Relaxed point defects in SnB4O7 (Pmn21)

Each is one defect in a periodic cell, named by the atoms that it adds and removes. Nearby atoms may have rearranged, and its site needn't be the most stable one. Unless it was free, the lattice is the bulk crystal's, which may come from another functional.

B in place of one O atom (B41O69Sn10, charge +2, atomic moments summing to 0.7 μB), loosely relaxed in r2SCAN:
120
Lattice="0 -4.4513 8.4727 0 8.9025 4.2363 -10.8726 -4.4513 0" pbc="T T T"
O -6.955 -3.238 1.23
O -2.373 -0.579 1.171
O -1.595 1.6 1.587
O -9.358 -2.837 1.767
B -2.745 0.754 1.796
B -1.356 2.992 1.828
B -8.15 -3.65 1.85
B -1.333 -1.455 1.922
Sn -5.392 -0.634 2.003
B -9.72 -1.458 2.058
O -7.795 -3.924 3.331
O -1.491 -1.219 3.327
O -3.063 0.539 3.284
O -7.85 0.559 3.343
O -1.32 3.277 3.304
O -2.999 5.029 3.288
O -5.437 -3.427 3.569
O -5.426 1.101 3.57
O -3.735 2.834 3.649
O -7.112 -1.665 3.659
O -3.874 -1.621 3.688
O -6.992 2.892 3.724
B -10.731 -0.998 3.821
B -8.137 -5.274 3.941
B -2.722 -0.814 3.917
B -8.164 3.708 3.925
B -2.643 3.703 3.927
B -4.105 -2.999 4.023
B -4.064 1.466 4.032
B -4.094 5.917 4.049
B -6.767 -3.057 4.056
B -7.892 -0.666 4.077
Sn -10.791 1.405 4.076
B -6.708 1.549 4.087
Sn -10.862 -3.928 4.162
O -8.463 -5.075 5.444
O -3.938 -3.269 5.419
O -10.812 -1.197 5.396
O -8.448 -0.575 5.378
O -2.387 -0.603 5.416
O -3.94 1.196 5.427
O -8.519 3.919 5.426
O -2.329 3.877 5.373
O -3.914 5.643 5.432
O -6.892 -3.289 5.461
O -6.909 1.238 5.457
O -10.864 -5.515 5.716
O -10.867 3.432 5.713
O -9.248 -2.897 5.766
O -1.552 -2.873 5.807
O -9.292 1.63 5.799
O -1.574 1.568 5.776
O -1.535 6.063 5.806
B -8.112 -3.716 6.049
B -2.729 -3.682 6.007
B -2.736 0.762 6.018
B -2.697 5.247 6.023
B -9.48 -1.534 6.074
B -8.119 0.837 6.054
B -1.354 2.945 6.068
B -9.522 -5.945 6.18
B -1.344 -1.484 6.161
B -9.53 3.024 6.169
Sn -5.426 -5.209 6.352
Sn -5.401 -0.786 6.404
Sn -5.408 3.721 6.355
O -3.068 -3.884 7.514
O -9.406 -1.211 7.457
O -3.047 0.543 7.527
O -7.817 0.559 7.513
O -1.423 3.252 7.458
O -3.029 5.008 7.501
O -9.376 -5.724 7.592
O -7.856 -3.906 7.567
O -1.514 -1.254 7.561
O -9.369 3.233 7.578
O -5.461 -3.446 7.821
O -5.416 1.008 7.818
O -7.027 -1.634 7.936
O -3.903 -1.616 7.95
O -6.979 2.819 7.942
O -3.823 2.826 7.888
O -6.991 -6.038 8.007
B -2.704 -5.228 8.134
B -8.192 -0.805 8.106
B -2.718 -0.805 8.14
B -2.657 3.656 8.088
B -8.19 -5.277 8.2
B -6.803 -3.025 8.288
B -4.127 -3.018 8.262
B -6.743 1.436 8.277
B -4.079 1.451 8.262
Sn -10.858 -3.598 8.424
Sn -10.845 -7.958 8.512
Sn -0.002 5.245 8.467
O -8.506 -0.586 9.612
O -2.353 3.867 9.593
O -6.96 -3.304 9.694
O -3.965 -3.293 9.667
O -2.404 -0.592 9.664
O -6.92 1.17 9.674
O -3.922 1.217 9.674
O -8.571 -5.059 9.784
O -0.054 -1.095 9.798
O -10.862 -1.034 9.887
O -1.534 1.594 10.018
O -9.33 -2.856 10.065
O -9.312 1.575 10.052
B -8.181 -3.716 10.292
B -9.526 -1.436 10.349
B -8.139 0.772 10.261
B -2.714 0.791 10.263
B -1.331 3.013 10.339
Sn -5.424 -0.683 10.583
O -1.508 3.269 11.741
O -9.356 -1.192 11.768
O -7.822 0.589 11.772
O -5.429 1.034 12.07
O -3.875 2.852 12.182
B -6.767 1.468 12.547

B in place of one O atom (B41O69Sn10, charge -2, atomic moments summing to 0.6 μB), loosely relaxed in r2SCAN:
120
Lattice="0 -4.4513 8.4727 0 8.9025 4.2363 -10.8726 -4.4513 0" pbc="T T T"
O -7.01 -3.164 1.135
O -2.401 -0.583 1.166
O -1.576 1.571 1.598
B -8.169 -3.679 1.784
O -9.433 -2.999 1.763
B -2.773 0.76 1.801
B -1.336 -1.463 1.905
Sn -5.917 -0.758 1.873
B -1.351 2.966 1.932
B -9.494 -1.507 1.996
O -7.755 -3.888 3.263
O -1.493 -1.191 3.301
O -3.066 0.575 3.294
O -1.512 3.218 3.334
O -3.049 5.009 3.295
O -7.835 0.649 3.419
O -9.424 -1.236 3.465
O -5.418 -3.395 3.55
O -5.459 1.057 3.592
O -7.01 -1.575 3.717
O -3.857 -1.601 3.7
O -3.886 2.84 3.72
O -6.983 2.877 3.721
B -8.137 -5.224 3.894
B -2.722 -0.795 3.888
B -8.167 3.683 3.902
B -2.715 3.661 3.921
B -6.745 -2.976 4.016
B -4.086 -2.954 4.026
B -8.189 -0.759 3.972
B -4.122 1.429 4.035
B -4.11 5.879 4.03
B -6.768 1.475 4.096
Sn -10.857 -3.697 4.234
Sn -10.836 0.676 4.181
O -8.477 -4.999 5.361
O -6.899 -3.229 5.402
O -3.929 -3.225 5.43
O -2.362 -0.572 5.41
O -3.933 1.189 5.44
O -8.469 3.87 5.396
O -2.375 3.873 5.418
O -3.933 5.646 5.431
O -8.462 -0.558 5.472
O -6.91 1.253 5.506
O -10.867 -5.501 5.654
O -10.863 -1.03 5.716
O 0.001 7.871 5.683
O -1.554 -2.863 5.811
O -9.286 -2.837 5.823
O -9.311 1.601 5.813
O -1.552 1.602 5.824
O -1.556 6.048 5.815
B -2.734 -3.669 6.025
B -8.097 -3.642 6.02
B -2.712 0.776 6.031
B -2.723 5.241 6.027
B -9.519 -5.915 6.086
B -1.322 -1.466 6.142
B -8.132 0.809 6.068
B -9.541 2.991 6.138
B -9.529 -1.457 6.181
B -1.323 2.986 6.171
Sn -5.404 -5.236 6.325
Sn -5.408 -0.737 6.312
Sn -5.419 3.72 6.374
O -9.334 -5.684 7.457
O -7.754 -3.857 7.468
O -3.069 -3.887 7.524
O -1.481 -1.225 7.546
O -3.036 0.568 7.527
O -9.35 3.26 7.53
O -3.047 5.023 7.526
O -9.379 -1.201 7.578
O -7.834 0.605 7.553
O -1.492 3.246 7.562
O -6.918 -6.119 7.687
O -5.435 -3.407 7.816
O -5.419 1.024 7.802
O -6.989 -1.555 7.855
O -3.864 -1.595 7.908
O -3.87 2.848 7.902
O -6.964 2.852 7.935
B -8.081 -5.283 8.097
B -2.717 -5.249 8.147
B -8.161 -0.767 8.146
B -2.682 -0.785 8.145
B -2.701 3.669 8.145
B -4.103 -2.984 8.267
B -6.765 -2.935 8.258
B -6.746 1.455 8.274
B -4.085 1.451 8.267
Sn -10.6 -3.893 8.547
Sn -0.008 5.176 8.486
Sn -10.854 -8.088 8.559
O -8.474 -0.571 9.641
O -2.382 -0.589 9.648
O -2.395 3.87 9.643
B -8.321 -5.11 9.694
O -3.941 -3.21 9.665
O -6.91 -2.982 9.702
O -6.903 1.196 9.661
O -3.907 1.233 9.66
O -0.007 3.46 9.941
O -0.019 -1.096 9.977
O -9.285 1.599 9.971
O -9.327 -2.807 10.12
O -1.536 1.59 10.069
B -8.121 0.782 10.234
B -8.1 -3.618 10.32
B -2.708 0.789 10.256
B -9.554 -1.43 10.405
B -1.33 2.975 10.396
Sn -5.452 -0.936 10.608
O -7.818 0.569 11.731
O -9.383 -1.168 11.798
O -1.511 3.237 11.79
O -5.423 0.954 12.064
O -3.894 2.829 12.157
B -6.754 1.438 12.423

B in place of one Sn atom (B41O70Sn9, charge +1), loosely relaxed in r2SCAN:
120
Lattice="0 -4.4513 8.4727 0 8.9025 4.2363 -10.8726 -4.4513 0" pbc="T T T"
O -7.103 -3.112 1.172
O -2.427 -0.604 1.168
O -10.871 -5.133 1.519
O -9.636 -2.992 1.565
B 0 0.745 1.571
O -1.238 1.456 1.567
B -8.141 -3.754 1.787
B -2.725 0.698 1.784
B -9.598 -1.404 1.883
B -1.419 -1.423 1.915
B -1.278 3.054 1.885
Sn -5.467 -0.82 2.148
O -7.846 -3.872 3.257
O -9.352 -1.294 3.271
O -1.527 -1.24 3.3
O -7.84 0.558 3.261
O -3.026 0.579 3.255
O -1.524 3.165 3.269
O -3.053 5.006 3.26
O -5.434 -3.412 3.535
O -5.441 1.023 3.554
O -6.996 2.85 3.647
O -6.976 -1.59 3.687
O -3.895 -1.585 3.692
O -3.899 2.858 3.703
B -8.187 3.659 3.845
B -8.158 -5.239 3.916
B -8.173 -0.79 3.875
B -2.711 -0.786 3.913
B -2.712 3.655 3.873
B -6.753 -2.988 4.014
B -4.098 -2.99 4.014
B -6.777 1.467 4.003
B -4.119 1.469 4.016
B -4.113 5.916 4.025
Sn -0.001 5.279 4.206
Sn -10.87 -3.646 4.432
O -8.491 -5.02 5.389
O -6.933 -3.239 5.405
O -3.926 -3.247 5.406
O -2.375 -0.569 5.39
O -8.522 -0.55 5.37
O -6.976 1.247 5.401
O -3.936 1.208 5.411
O -8.442 3.85 5.405
O -2.345 3.905 5.373
O -3.887 5.702 5.414
O -10.869 -5.485 5.67
O -10.869 -1.044 5.654
O -1.544 -2.857 5.793
O -9.31 -2.848 5.792
O -1.555 1.605 5.789
O -9.38 1.651 5.766
O -1.481 6.102 5.768
B -8.125 -3.677 6.016
B -2.714 -3.674 6.005
B -8.168 0.801 5.996
B -2.737 0.774 6.012
B -2.695 5.254 5.998
B -9.541 -1.439 6.132
B -1.324 3.015 6.13
B -9.547 -5.93 6.157
B -1.317 -1.481 6.156
B -9.446 3.027 6.153
Sn -5.416 -5.214 6.363
Sn -5.444 -0.799 6.365
Sn -5.394 3.592 6.401
O -9.383 -5.66 7.533
O -7.81 -3.877 7.505
O -3.04 -3.893 7.492
O -9.367 -1.222 7.526
O -1.481 -1.215 7.533
O -7.835 0.583 7.491
O -3.04 0.576 7.506
O -9.34 3.208 7.537
O -1.493 3.234 7.526
O -3.027 5.038 7.495
O -5.404 -3.426 7.835
O -5.434 1.043 7.773
O -6.999 -6.049 7.863
O -6.981 -1.599 7.931
O -3.865 -1.596 7.855
O -6.972 2.863 7.929
O -3.874 2.854 7.914
B -8.178 -5.251 8.105
B -2.69 -5.247 8.083
B -8.17 -0.788 8.129
B -2.683 -0.801 8.106
B -2.686 3.675 8.128
B -4.05 -2.981 8.236
B -4.096 1.444 8.249
B -6.752 -3 8.268
B -6.768 1.455 8.253
Sn 0 0.874 8.435
Sn -10.865 0.782 8.521
O -8.499 -5.096 9.626
O -3.768 -3.118 9.639
O -8.505 -0.58 9.622
O -2.375 -0.644 9.624
O -6.939 1.192 9.644
O -3.933 1.178 9.642
O -2.37 3.871 9.62
O -6.944 -3.278 9.653
O -0.001 -0.91 9.938
O -0.003 3.375 9.893
O -9.32 -2.882 10.01
O -9.321 1.596 10.031
O -1.559 1.568 10.011
B -8.15 -3.689 10.242
B -8.156 0.774 10.243
B -2.731 0.762 10.246
B -9.55 -1.475 10.381
B -1.327 2.973 10.381
Sn -5.455 -0.748 10.594
O -7.83 0.561 11.732
O -9.377 -1.255 11.77
O -1.503 3.189 11.77
O -5.46 1.014 12.09
O -3.888 2.847 12.126
B -6.817 1.472 12.475

Sn in place of one O atom (B40O69Sn11, charge +2), loosely relaxed in r2SCAN:
120
Lattice="0 -4.4513 8.4727 0 8.9025 4.2363 -10.8726 -4.4513 0" pbc="T T T"
O -6.865 -3.297 1.195
O -2.411 -0.624 1.186
O -9.182 -2.869 1.56
O -1.695 1.572 1.555
B -8.07 -3.709 1.799
B -2.812 0.738 1.791
B -9.165 -1.468 1.873
B -1.362 -1.475 1.905
B -1.698 2.973 1.862
Sn -5.421 -0.826 2.124
O -7.797 -3.903 3.307
O -9.261 -1.246 3.291
O -1.488 -1.24 3.326
O -3.076 0.539 3.303
O -7.757 0.566 3.316
O -1.595 3.204 3.282
O -3.096 5.018 3.313
O -5.409 -3.458 3.591
O -5.435 1.002 3.615
O -6.925 -1.614 3.731
O -3.863 -1.632 3.719
O -6.995 2.828 3.703
O -3.931 2.839 3.72
B -8.161 -5.243 3.933
B -8.089 -0.795 3.921
B -2.717 -0.8 3.933
B -8.138 3.649 3.927
B -2.769 3.656 3.912
B -6.732 -3.019 4.056
B -4.092 -3.016 4.06
B -6.75 1.441 4.07
B -4.124 1.438 4.057
B -4.121 5.879 4.053
Sn -10.872 0.769 4.226
Sn 0 0.941 4.159
O -8.497 -5.032 5.439
O -6.934 -3.254 5.446
O -3.919 -3.273 5.445
O -8.482 -0.585 5.417
O -2.379 -0.581 5.436
O -8.473 3.835 5.424
O -2.384 3.859 5.414
O -6.951 1.218 5.472
O -3.927 1.213 5.453
O -3.933 5.648 5.463
O -10.87 -1.057 5.606
O 0.001 -1.082 5.714
O -0.004 7.859 5.687
O -9.325 -2.862 5.812
O -9.345 1.58 5.811
O -1.538 1.584 5.821
O -1.535 6.027 5.803
O -1.557 -2.845 5.87
B -8.124 -3.684 6.042
B -2.745 0.77 6.047
B -2.726 5.227 6.044
B -2.727 -3.686 6.052
B -9.511 -1.452 6.067
B -8.15 0.784 6.051
B -9.519 2.982 6.144
B -1.355 2.997 6.068
B -9.518 -5.896 6.208
B -1.356 -1.443 6.206
Sn -5.417 -5.289 6.318
Sn -5.453 -0.779 6.332
Sn -5.433 3.677 6.348
O -3.056 -3.914 7.537
O -9.425 -1.238 7.529
O -7.879 0.569 7.547
O -1.444 3.211 7.529
O -2.991 5.014 7.544
O -9.327 -5.646 7.613
O -7.799 -3.877 7.551
O -1.546 -1.182 7.605
O -3.094 0.575 7.55
O -9.393 3.223 7.564
O -5.45 -3.436 7.76
O -3.921 -1.647 7.846
O -5.464 1.052 7.791
O -6.947 -6.104 7.851
O -7.026 -1.589 7.898
O -7.016 2.837 7.947
O -3.843 2.864 7.907
B -2.738 -5.26 8.16
B -8.038 -5.233 8.153
B -4.144 -3.031 8.244
B -8.174 -0.773 8.166
B -2.834 -0.777 8.152
B -2.693 3.675 8.167
B -6.734 -2.973 8.261
Sn -10.866 -2.648 8.282
B -6.779 1.456 8.286
B -4.152 1.49 8.275
Sn -0.007 -3.917 8.4
Sn 0.001 5.808 8.474
Sn -10.871 -5.15 9.258
O -8.515 -0.589 9.65
O -2.348 3.86 9.65
O -8.071 -5.082 9.692
O -4.011 -3.293 9.653
O -6.826 -3.134 9.686
O -2.791 -0.628 9.688
O -6.949 1.191 9.675
O -4.043 1.319 9.691
O -10.869 -1.257 9.894
O -9.188 -2.889 10.066
O -9.313 1.607 10.104
O -1.676 1.561 10.059
B -7.979 -3.654 10.283
B -8.137 0.771 10.285
B -2.886 0.794 10.28
B -9.474 -1.522 10.422
B -1.392 2.928 10.421
Sn -5.451 -0.857 10.571
O -9.394 -1.207 11.809
O -7.814 0.541 11.775
O -1.479 3.239 11.81
O -5.423 0.984 12.049
O -3.882 2.823 12.167
B -6.728 1.414 12.494

Sn in place of one O atom (B40O69Sn11, charge +4), loosely relaxed in r2SCAN:
120
Lattice="0 -4.4513 8.4727 0 8.9025 4.2363 -10.8726 -4.4513 0" pbc="T T T"
O -6.862 -3.31 1.197
O -2.4 -0.613 1.178
O -9.176 -2.862 1.568
O -1.699 1.589 1.564
B -8.049 -3.748 1.799
B -2.824 0.703 1.796
B -1.358 -1.472 1.91
B -9.025 -1.595 2.016
B -1.845 2.856 2.015
Sn -5.407 -0.803 2.137
O -7.798 -3.915 3.294
O -9.291 -1.263 3.303
O -1.485 -1.239 3.321
O -3.079 0.534 3.291
O -7.799 0.57 3.317
O -1.575 3.185 3.302
O -3.055 5.027 3.318
O -5.42 -3.452 3.589
O -5.443 1.017 3.606
O -6.961 -1.611 3.727
O -3.87 -1.63 3.703
O -7.014 2.836 3.682
O -3.907 2.849 3.712
B -8.152 -5.256 3.913
B -2.721 -0.805 3.915
B -8.134 3.671 3.922
B -4.106 -3.013 4.05
B -8.103 -0.773 3.956
B -2.765 3.679 3.953
B -6.736 -3.017 4.052
B -6.756 1.456 4.062
B -4.132 1.451 4.055
B -4.11 5.904 4.051
Sn -10.87 -3.592 4.187
Sn -0.003 5.272 4.267
O -8.498 -5.04 5.413
O -6.935 -3.265 5.444
O -3.933 -3.261 5.445
O -8.488 -0.581 5.417
O -2.378 -0.587 5.413
O -3.93 1.206 5.447
O -8.477 3.841 5.414
O -2.384 3.867 5.416
O -6.947 1.219 5.462
O -3.93 5.667 5.453
O 0 3.405 5.618
O 0 -1.061 5.692
O -0.002 7.849 5.67
O -9.326 -2.864 5.805
O -1.552 -2.854 5.814
O -9.338 1.584 5.812
O -1.541 1.584 5.814
O -1.538 6.033 5.812
B -8.135 -3.68 6.029
B -2.736 -3.675 6.036
B -2.739 0.775 6.031
B -2.737 5.236 6.048
B -9.512 -5.916 6.114
B -9.523 -1.456 6.07
B -1.361 -1.461 6.113
B -8.142 0.788 6.053
B -9.519 2.982 6.146
B -1.348 2.994 6.071
Sn -5.414 -5.215 6.305
Sn -5.468 -0.764 6.33
Sn -5.416 3.65 6.361
O -9.315 -5.69 7.549
O -7.823 -3.892 7.543
O -3.052 -3.886 7.535
O -9.42 -1.236 7.532
O -1.559 -1.23 7.548
O -7.861 0.559 7.541
O -3.066 0.557 7.544
O -1.454 3.215 7.533
O -3.013 5.007 7.539
O -9.39 3.215 7.557
O -5.456 -3.433 7.775
O -5.446 1.033 7.805
O -6.946 -6.076 7.923
O -7.026 -1.607 7.92
O -3.927 -1.626 7.926
O -7.004 2.828 7.938
O -3.846 2.841 7.937
B -8.049 -5.24 8.118
B -2.825 -0.787 8.12
B -2.742 -5.235 8.155
B -8.165 -0.782 8.16
B -2.706 3.669 8.164
Sn -0.002 -4.039 8.309
B -6.753 -2.989 8.272
B -4.15 -3.03 8.264
Sn -10.87 -2.617 8.306
B -6.764 1.449 8.283
B -4.133 1.462 8.285
Sn 0 5.696 8.394
Sn -10.871 -5.316 8.87
O -8.367 -5.059 9.674
O -4.014 -3.315 9.664
O -6.889 -3.223 9.681
O -8.502 -0.586 9.651
O -2.503 -0.607 9.674
O -6.934 1.188 9.677
O -3.987 1.219 9.689
O -2.365 3.868 9.653
O -10.871 -1.166 9.877
O -9.319 1.594 10.048
O -9.251 -2.848 10.068
O -1.621 1.607 10.06
B -8.065 -3.624 10.306
B -8.132 0.776 10.269
B -2.801 0.826 10.307
B -9.485 -1.473 10.402
B -1.385 2.981 10.402
Sn -5.476 -0.774 10.578
O -9.412 -1.167 11.803
O -7.816 0.564 11.771
O -1.459 3.283 11.804
O -5.414 1.007 12.039
O -3.859 2.836 12.147
B -6.721 1.425 12.507

Sn in place of one O atom (B40O69Sn11, charge -2), loosely relaxed in r2SCAN:
120
Lattice="0 -4.4513 8.4727 0 8.9025 4.2363 -10.8726 -4.4513 0" pbc="T T T"
O -6.806 -3.339 1.158
O -2.438 -0.638 1.161
O -9.093 -2.915 1.526
O -1.777 1.538 1.524
B -8.009 -3.77 1.764
B -2.862 0.682 1.757
B -1.312 -1.446 1.949
B -9.129 -1.57 2.006
B -1.746 2.884 2.004
Sn -5.417 -0.822 2.082
O -9.381 -5.551 3.34
O -7.701 -3.885 3.281
O -1.498 -1.121 3.334
O -7.799 0.549 3.303
O -3.168 0.56 3.276
O -3.09 5.001 3.302
O -8.976 -1.563 3.419
O -1.901 2.891 3.416
O -5.369 -3.469 3.583
O -5.492 0.975 3.565
O -3.862 -1.617 3.7
O -7 2.833 3.667
O -4.151 2.891 3.834
B -8.153 -5.204 3.919
O -6.728 -1.557 3.85
B -2.723 -0.764 3.915
B -8.194 3.632 3.901
B -4.064 -3.003 4.046
B -7.991 -0.831 4.003
B -6.792 1.448 4.031
B -4.218 1.437 4.045
B -2.889 3.62 3.998
B -4.113 5.886 4.023
B -6.653 -3.008 4.06
Sn -10.87 1.107 4.115
Sn -10.87 -3.476 4.23
O -8.456 -5.007 5.419
O -6.848 -3.291 5.446
O -3.91 -3.224 5.448
O -2.415 -0.555 5.417
O -8.445 -0.539 5.43
O -6.928 1.244 5.442
O -4.03 1.158 5.44
O -8.436 3.813 5.403
O -2.435 3.904 5.428
O -3.97 5.667 5.434
O 0 3.312 5.608
O -0.002 7.835 5.725
O -10.868 -5.428 5.763
O -9.189 -2.813 5.777
O -1.542 -2.812 5.826
O -1.687 1.637 5.781
O -9.285 1.615 5.939
O -1.601 6.067 5.899
B -8.072 -3.666 6.024
B -2.7 -3.648 6.033
B -2.803 0.787 6.023
B -2.751 5.264 6.043
B -9.524 -1.435 6.113
B -8.13 0.82 6.057
B -1.348 3.014 6.112
B -9.516 -5.877 6.154
B -1.349 -1.417 6.158
B -9.568 3.011 6.195
Sn -5.395 -5.296 6.311
Sn -5.458 -0.776 6.328
Sn -5.433 3.651 6.356
O -7.762 -3.894 7.544
O -3.03 -3.91 7.515
O -9.374 -1.147 7.515
O -7.786 0.569 7.544
O -3.138 0.564 7.543
O -1.486 3.303 7.512
O -3.053 5.031 7.543
O -9.269 -5.657 7.56
O -1.592 -1.173 7.562
O -5.433 -3.459 7.711
O -5.467 1.07 7.774
O -6.911 -6.111 7.863
O -3.937 -1.663 7.86
O -7.002 -1.619 7.928
O -7.015 2.844 7.932
O -3.855 2.853 7.938
Sn -10.871 -3.432 8.01
B -2.683 -5.278 8.135
B -8.156 -0.773 8.138
B -2.696 3.688 8.138
B -8.041 -5.258 8.152
B -4.133 -3.055 8.213
B -2.829 -0.795 8.156
B -6.715 -3.011 8.254
B -6.783 1.463 8.275
B -4.163 1.473 8.277
Sn -10.869 0.704 8.49
Sn -10.869 -7.423 8.594
O -4.057 -3.334 9.618
O -8.515 -0.524 9.617
O -2.336 3.932 9.617
O -8.099 -5.106 9.685
O -6.747 -3.239 9.671
O -2.778 -0.644 9.685
O -6.939 1.229 9.677
O -4.12 1.241 9.687
O -9.045 -2.81 9.918
O -10.868 -1.208 9.87
O -1.82 1.638 9.914
O -9.315 1.634 10.046
B -7.974 -3.666 10.244
Sn 0.001 -0.437 10.156
B -2.898 0.791 10.249
B -9.482 -1.525 10.348
B -8.154 0.803 10.262
B -1.383 2.923 10.346
Sn -5.478 -0.827 10.56
O -9.366 -1.29 11.752
O -7.828 0.55 11.752
O -1.514 3.141 11.753
O -5.416 0.977 11.992
O -3.895 2.83 12.14
B -6.72 1.393 12.462

Sn in place of one O atom (B40O69Sn11, charge +3, atomic moments summing to 0.8 μB), loosely relaxed in r2SCAN:
120
Lattice="0 -4.4513 8.4727 0 8.9025 4.2363 -10.8726 -4.4513 0" pbc="T T T"
O -6.855 -3.317 1.195
O -2.421 -0.638 1.179
O -9.171 -2.9 1.581
O -1.703 1.529 1.577
B -8.04 -3.761 1.802
B -2.837 0.687 1.8
B -1.361 -1.477 1.919
B -9.077 -1.616 2.013
B -1.739 2.829 1.991
Sn -5.419 -0.805 2.135
O -7.791 -3.918 3.3
O -9.3 -1.272 3.309
O -1.502 -1.241 3.325
O -3.094 0.527 3.298
O -7.806 0.57 3.307
O -1.561 3.17 3.303
O -3.053 5.017 3.303
O -5.428 -3.447 3.587
O -5.45 1.016 3.594
O -6.966 -1.613 3.724
O -3.889 -1.619 3.718
O -7.014 2.839 3.662
O -3.907 2.84 3.706
B -8.151 -5.256 3.923
B -8.108 -0.773 3.946
B -2.727 -0.806 3.924
B -8.141 3.667 3.914
B -2.758 3.667 3.932
B -4.115 -3.006 4.049
B -6.76 1.462 4.047
B -4.109 5.903 4.033
B -6.741 -3.019 4.053
B -4.136 1.443 4.051
Sn -0.005 0.862 4.223
Sn -0.006 5.275 4.272
O -8.502 -5.036 5.424
O -6.925 -3.27 5.448
O -3.938 -3.256 5.448
O -8.476 -0.561 5.402
O -2.376 -0.583 5.422
O -6.943 1.243 5.449
O -3.948 1.194 5.447
O -8.466 3.825 5.415
O -2.396 3.883 5.396
O -3.936 5.682 5.436
O 0.001 3.418 5.632
O 0 -1.052 5.71
O -0.005 7.847 5.685
O -1.553 -2.852 5.814
O -9.298 -2.838 5.788
O -9.338 1.581 5.823
O -1.573 1.61 5.793
O -1.54 6.027 5.82
B -8.133 -3.675 6.031
B -2.737 -3.677 6.034
B -8.13 0.8 6.044
B -2.744 0.78 6.03
B -2.749 5.243 6.035
B -9.523 -5.916 6.136
B -1.351 -1.46 6.134
B -9.508 -1.432 6.083
B -1.364 3.018 6.082
B -9.521 2.979 6.157
Sn -5.418 -5.216 6.305
Sn -5.454 -0.773 6.345
Sn -5.417 3.64 6.368
O -7.83 -3.892 7.544
O -3.053 -3.887 7.537
O -9.357 -1.168 7.509
O -7.818 0.579 7.534
O -3.057 0.559 7.543
O -1.514 3.284 7.507
O -3.054 5.027 7.531
O -9.323 -5.715 7.569
O -1.55 -1.249 7.564
O -9.378 3.214 7.562
O -5.455 -3.438 7.773
O -5.436 1.033 7.805
O -6.948 -6.074 7.933
O -6.998 -1.604 7.934
O -3.922 -1.625 7.931
O -6.988 2.839 7.95
O -3.87 2.847 7.946
B -8.07 -5.249 8.125
B -2.737 -5.244 8.147
B -8.139 -0.763 8.149
B -2.803 -0.793 8.13
Sn -10.867 -2.673 8.234
B -2.728 3.689 8.151
Sn -0.012 -3.998 8.342
B -6.754 -2.995 8.273
B -4.147 -3.033 8.264
B -6.754 1.454 8.282
B -4.124 1.459 8.284
Sn 0 5.607 8.43
Sn -0.007 -0.826 8.974
O -8.493 -0.575 9.647
O -2.372 3.878 9.648
O -8.389 -5.071 9.676
O -4.024 -3.323 9.663
O -6.891 -3.246 9.677
O -2.479 -0.623 9.67
O -6.929 1.196 9.68
O -3.978 1.202 9.684
O -10.87 -1.141 9.87
O -9.318 1.596 10.047
O -1.62 1.613 10.049
O -9.246 -2.836 10.054
B -8.08 -3.625 10.298
B -8.131 0.775 10.267
B -2.782 0.817 10.296
B -9.499 -1.465 10.391
B -1.37 2.984 10.389
Sn -5.464 -0.772 10.573
O -9.41 -1.169 11.798
O -7.817 0.568 11.772
O -1.463 3.278 11.798
O -5.416 1.005 12.028
O -3.861 2.832 12.125
B -6.725 1.423 12.504
